Relaxed point defects in InAg3I6 (C2)

Each is one defect in a periodic cell, named by the atoms that it adds and removes. Nearby atoms may have rearranged, and its site needn't be the most stable one. Unless it was free, the lattice is the bulk crystal's, which may come from another functional.

One I vacancy (Ag18I35In6, net moment 1 μB), relaxed in r2SCAN+rVV10:
59
Lattice="-4.1971 9.3592 -8.4197 0 -18.7185 0 -18.3418 9.3592 -8.3409" pbc="T T T"
In -22.506 12.483 -16.734
In -22.327 0.169 -16.647
Ag -21.114 -3.162 -13.906
Ag -21 9.235 -13.851
I -19.083 -1.24 -13.651
I -18.908 4.868 -13.575
I -18.923 11.051 -13.525
Ag -17.024 -2.851 -12.693
Ag -16.888 3.201 -12.594
Ag -16.925 9.386 -12.528
I -14.895 -1.348 -11.691
I -14.848 4.83 -11.631
I -14.88 11.013 -11.49
Ag -12.764 9.206 -11.378
Ag -12.791 -3.142 -11.319
Ag -12.836 2.935 -11.29
Ag -19.703 6.121 -11.213
I -17.555 -4.731 -10.518
I -10.427 -1.612 -10.469
I -10.429 10.802 -10.478
I -17.487 1.454 -10.385
I -10.449 4.491 -10.397
I -17.439 7.659 -10.327
I -6.4 -7.963 -9.099
I -6.394 -1.56 -9.073
I -13.458 -4.702 -9.043
I -13.457 1.47 -8.969
I -6.37 4.605 -9.02
I -13.446 7.702 -9.042
In -11.265 -6.209 -8.448
In -18.348 -3.081 -8.434
In -11.236 0.006 -8.359
In -11.253 6.233 -8.378
I -9.072 -4.711 -7.841
I -9.048 7.727 -7.812
I -16.146 -1.634 -7.749
I -16.109 4.598 -7.696
I -9.067 1.489 -7.641
I -5.03 -4.907 -6.558
I -5.107 -11.04 -6.397
I -12.112 -7.891 -6.401
I -12.048 -1.695 -6.321
I -5.011 1.444 -6.348
I -12.101 4.583 -6.305
Ag -9.75 -9.456 -5.544
Ag -9.697 -3.288 -5.48
Ag -9.799 2.984 -5.318
I -7.725 -7.572 -5.197
I -7.558 -1.53 -5.115
I -7.728 4.842 -5.137
Ag -3.133 -5.078 -4.354
Ag -5.673 -9.219 -4.292
Ag -5.489 -3.257 -4.25
Ag -5.621 3.289 -4.194
I -3.542 -13.843 -3.267
I -3.625 -7.598 -3.276
I -3.546 -1.51 -3.286
Ag -1.496 -9.392 -2.938
Ag -1.579 2.928 -2.924
